Relaxed surfaces of Ni6GeP2 (P-62c)

Miller indices refer to the conventional cell with roughly a = 5.9 Å, c = 6.5 Å. A slab's termination, or an adsorbate's site, needn't be the most stable one. Unless it was free, the lattice is the bulk crystal's, which may come from another functional.

A (11-22) slab (10 Ge, 60 Ni and 20 P atoms), relaxed in LDA with the first 30 atoms held:
90
Lattice="8.7546 0 0 0 10.151 0 0 0 23.7759" pbc="T T F"
Ni 4.058 2 10.025
Ni 8.436 3.076 10.025
Ni 8.436 7.075 10.025
Ni 4.058 8.151 10.025
P 1.662 1.692 10.255
P 6.039 3.384 10.255
Ge 6.039 6.767 10.255
Ge 1.662 8.459 10.255
P 7.247 0 11.344
P 2.87 5.076 11.344
Ni 0.661 5.161 11.366
Ni 5.038 10.065 11.366
Ni 2.454 0 11.805
Ni 0.25 1.252 11.822
Ni 4.628 3.823 11.822
Ni 6.831 5.076 11.805
Ni 4.528 6.413 11.932
Ni 0.151 8.813 11.932
Ni 6.474 2 12.201
Ni 2.097 3.076 12.201
Ni 2.097 7.075 12.201
Ni 6.474 8.151 12.201
Ge 4.077 1.692 12.432
Ge 8.455 3.384 12.432
P 8.455 6.767 12.432
P 4.077 8.459 12.432
P 0.908 0 13.521
Ni 7.454 0.086 13.543
Ni 3.076 4.99 13.543
P 5.285 5.076 13.521
P 6.728 5.101 7.064
P 2.351 10.126 7.064
Ni 4.621 5.185 7.172
Ni 0.244 10.042 7.172
Ni 4.12 1.202 7.535
Ni 8.498 3.873 7.535
Ni 2.039 5.219 7.613
Ni 8.432 6.38 7.583
Ni 4.054 8.846 7.583
Ni 6.416 10.007 7.613
Ge 7.795 1.728 7.712
Ge 3.418 3.348 7.712
P 3.529 6.818 7.914
Ni 5.985 7.101 7.926
Ni 1.608 8.125 7.926
P 7.906 8.408 7.914
Ni 1.503 1.874 8.043
Ni 5.881 3.202 8.043
P 0.496 5.096 9.129
P 4.874 10.131 9.129
Ni 2.662 0.059 9.284
Ni 7.04 5.016 9.284
Ni 0.047 0.096 9.665
Ni 6.52 1.346 9.733
Ni 2.143 3.729 9.733
Ni 4.424 4.979 9.665
Ni 2.276 6.359 9.714
Ni 6.654 8.868 9.714
Ni 4.879 0.023 13.942
Ni 0.501 5.053 13.942
Ni 7.065 6.3 14.033
Ni 2.688 8.926 14.033
Ni 2.581 1.303 14.109
Ni 6.958 3.773 14.109
Ni 0.141 1.976 14.331
Ni 4.518 3.1 14.331
Ni 4.51 7.046 14.287
Ni 0.132 8.181 14.287
Ge 2.079 6.752 14.622
Ge 6.456 8.475 14.622
P 6.462 1.678 14.654
P 2.085 3.398 14.654
Ni 5.37 5.132 15.759
Ni 0.993 10.095 15.759
P 3.178 0.018 15.957
P 7.556 5.058 15.957
Ni 7.206 0.033 16.107
Ni 4.915 1.261 16.086
Ni 0.538 3.814 16.086
Ni 2.828 5.042 16.107
Ni 0.435 6.411 16.143
Ni 4.812 8.816 16.143
Ni 2.444 2.078 16.4
Ni 6.821 2.997 16.4
Ni 6.803 7.122 16.453
Ni 2.425 8.105 16.453
P 4.276 6.812 16.612
P 8.653 8.414 16.612
Ge 8.75 1.74 16.862
Ge 4.373 3.335 16.862

A (10-11) slab (6 Ge, 36 Ni and 12 P atoms), relaxed in LDA with the first 18 atoms held:
54
Lattice="5.8607 0 0 2.9303 8.2497 0 0 0 25.3399" pbc="T T F"
Ni 7.015 3.897 10.991
Ge 5.861 1.763 11.082
Ni 2.257 1.546 11.361
Ni 3.552 7.691 11.415
P 5.861 7.691 11.415
Ni 5.187 5.586 11.47
Ge 2.93 5.368 11.749
Ni 4.085 3.235 11.839
Ni 4.426 0.67 12.483
Ni 7.015 6.46 12.992
P 5.861 4.327 13.083
P 2.93 2.004 13.416
Ni 6.482 2.004 13.416
Ni 2.109 4.056 13.429
Ni 5.039 8.202 13.403
P 2.93 7.931 13.749
Ni 4.085 5.798 13.84
Ni 4.426 3.339 14.349
Ge 2.887 4.846 6.959
Ge 2.869 0.064 7.412
P 5.724 2.489 7.445
Ni 5.109 4.592 7.428
Ni 3.885 6.904 7.362
Ni 5.113 0.473 7.543
Ni 3.525 2.403 7.689
Ni 7.183 6.329 7.971
Ni 1.438 3.753 8.384
Ni 1.244 1.295 8.865
P 2.906 7.521 9.143
P 5.882 5.16 9.344
Ni 3.529 5.125 9.448
Ni 5.085 7.205 9.447
Ni 5.051 3.12 9.501
P 2.885 2.818 9.718
Ni 4.029 0.697 9.858
Ni 7.356 6.481 10.416
Ni 4.174 0.797 14.842
Ni 6.426 4.724 15.329
P 3.006 4.633 15.443
Ni 8.091 6.639 15.373
Ge 5.814 7.135 15.351
Ni 0.861 0.195 15.649
Ni 2.337 2.479 15.58
Ge 5.873 2.288 15.735
Ni 4.347 5.993 16.739
Ni 4.334 3.51 16.929
Ni 4.574 0.98 17.251
Ni 2.19 4.621 17.384
Ni 6.738 6.776 17.483
P 2.939 7.487 17.525
Ni 2.072 0.201 17.632
P 5.942 4.764 17.726
Ni 6.629 2.647 17.805
P 2.846 2.215 17.851

A (10-12) slab (8 Ge, 48 Ni and 16 P atoms), relaxed in LDA:
72
Lattice="5.8607 0 0 0 12.0557 0 0 0 24.8396" pbc="T T F"
Ni 1.198 5.517 7.538
Ni 1.556 2.918 7.598
Ni 3.955 11.572 7.562
Ge 0.025 7.526 7.706
P 5.632 3.928 7.922
Ni 2.244 7.797 7.949
P 2.94 1.38 8.029
Ni 4.993 1.908 8.014
P 2.971 9.737 8.199
Ni 3.515 3.881 8.355
Ni 0.659 9.645 8.505
Ge 0.078 11.938 8.471
P 2.909 5.974 8.78
Ni 5.042 5.717 9.006
Ni 2.208 11.628 9.104
Ni 4.249 8.063 9.325
Ni 1.081 1.734 9.615
Ni 1.449 4.435 9.654
Ni 4.456 10.474 9.752
Ni 1.145 6.966 10.039
Ni 4.107 0.92 10.116
Ni 5.164 3.291 10.301
Ni 2.186 9.386 10.383
Ge 2.915 2.951 10.552
P 0.03 9.067 10.581
Ni 3.55 5.278 10.981
P 5.846 5.259 10.998
Ni 0.629 11.343 11.056
P 2.949 11.309 11.113
P 5.839 1.579 11.538
Ge 2.97 7.566 11.468
Ni 5.202 7.305 11.672
Ni 2.101 1.184 11.84
Ni 1.104 3.553 12.127
Ni 4.124 9.63 12.136
Ni 4.45 0.2 12.437
Ni 1.519 6.051 12.403
Ni 4.034 2.698 12.713
Ni 1.193 8.677 12.704
Ni 5.031 5.067 13
Ni 2.271 11.002 13.167
P 2.908 4.673 13.302
Ge 0.04 10.741 13.372
P 0.019 6.998 13.727
P 2.916 0.992 13.842
Ni 3.559 6.964 13.784
Ni 0.62 0.973 13.858
Ge 5.846 3.301 14.287
P 2.96 9.24 14.259
Ni 2.234 2.961 14.538
Ni 5.116 8.921 14.457
Ni 1.176 5.332 14.723
Ni 4.075 11.341 14.801
Ni 1.526 7.833 15.088
Ni 4.38 1.816 15.185
Ni 4.011 4.518 15.224
Ni 1.319 10.244 15.515
Ni 5.138 6.68 15.736
Ni 2.112 0.535 15.833
P 5.839 0.277 16.06
Ni 3.589 8.662 16.334
Ge 3.009 6.369 16.368
Ni 0.585 2.37 16.485
P 0.041 8.57 16.64
Ni 2.063 4.343 16.826
P 0.009 4.871 16.811
P 2.701 2.323 16.918
Ni 5.174 10.51 16.891
Ge 2.956 10.781 17.133
Ni 4.486 3.333 17.241
Ni 4.129 0.735 17.302
Ni 1.025 6.735 17.278

A (11-23) slab (12 Ge, 72 Ni and 24 P atoms), relaxed in LDA with the first 45 atoms held:
108
Lattice="10.151 0 0 5.0755 10.9352 0 0 0 24.8855" pbc="T T F"
P 1.692 2.479 10.542
Ge 8.459 2.479 10.542
Ni 5.076 5.302 10.476
Ni 4.99 7.923 10.56
Ni 8.151 4.874 10.793
Ni 12.151 4.874 10.793
Ni 8.899 7.43 10.924
Ni 11.489 7.31 11.013
P 5.076 10.092 10.977
Ni 10.151 9.592 11.347
Ni 5.161 1.277 11.431
P 3.384 6.769 11.413
Ge 6.767 6.769 11.413
Ni 7.075 9.163 11.664
Ni 13.227 9.163 11.664
Ni 1.252 0.784 11.796
P 5.076 3.446 11.849
Ni 8.813 0.665 11.884
Ni 10.151 2.947 12.218
Ge 3.384 0.123 12.285
P 6.767 0.123 12.285
Ni 10.065 5.567 12.302
Ni 3.076 2.518 12.536
Ni 7.075 2.518 12.536
Ni 3.823 5.074 12.667
P 10.151 7.736 12.72
Ni 6.413 4.954 12.756
Ni 5.076 7.236 13.09
P 8.459 4.413 13.156
Ge 11.843 4.413 13.156
Ni 5.161 9.857 13.174
Ni 8.151 6.808 13.407
Ni 12.151 6.808 13.407
Ni 11.403 9.363 13.539
P 10.151 1.09 13.592
Ni 8.813 9.244 13.627
Ni 5.076 0.591 13.961
Ni 4.99 3.211 14.045
P 6.767 8.703 14.027
Ge 13.535 8.703 14.027
Ni 2 0.162 14.278
Ni 8.151 0.162 14.278
Ni 8.899 2.718 14.41
Ni 1.338 2.599 14.498
P 5.076 5.38 14.463
Ni 10.029 1.932 7.357
Ni 5.077 10.28 7.382
P 10.109 4.029 7.545
Ge 1.767 0.72 7.784
Ni 6.617 1.483 7.949
P 8.516 0.606 8.001
Ni 5.237 3.587 8.142
Ni 5.189 6.157 8.141
Ni 8.14 3.24 8.299
P 5.124 8.254 8.257
Ni 1.866 3.02 8.376
Ge 3.356 4.87 8.436
Ni 8.845 5.593 8.422
Ni 11.36 5.599 8.363
P 6.815 4.959 8.752
Ni 9.997 7.733 8.85
Ni 10.069 10.403 9.005
P 4.917 1.582 9.122
Ni 7.109 7.327 9.111
Ni 13.312 7.141 9.191
Ge 11.82 8.997 9.315
Ni 6.457 9.761 9.294
Ni 13.935 9.76 9.267
P 8.472 9.129 9.573
Ni 10.169 1.005 9.687
Ni 2.992 0.708 9.836
Ni 10.197 3.687 9.802
Ni 7.073 0.413 10.078
Ni 3.72 3.115 10.132
Ni 6.356 3.123 10.134
P 10.155 5.852 10.091
Ni 10.052 4.929 14.742
P 3.399 2.005 14.942
Ge 6.755 2.017 14.9
Ni 10.194 7.448 14.892
Ni 7.078 4.485 15.031
Ni 3.092 4.456 15.053
Ni 3.785 6.902 15.32
Ni 6.367 6.941 15.3
P 10.118 9.544 15.497
Ni 5.265 9.107 15.644
Ni 10.094 0.644 15.784
P 11.804 6.311 15.825
Ni 12.082 8.625 15.906
Ni 8.085 8.724 15.87
Ni 6.4 0.111 16.134
Ni 3.811 0.22 16.075
Ge 8.591 6.381 16.085
P 10.155 2.698 16.438
Ni 5.053 2.3 16.513
Ni 5.054 4.752 16.535
P 13.474 10.426 16.594
Ni 2.024 1.885 16.721
Ni 11.418 4.367 16.705
Ni 8.127 1.828 16.778
Ni 8.782 4.22 16.796
Ge 6.835 10.462 16.785
P 5.131 6.942 17.229
P 6.8 3.582 17.253
Ni 6.923 5.782 17.45
Ni 3.103 5.985 17.387
Ni 13.874 8.47 17.379
Ge 3.277 3.638 17.532
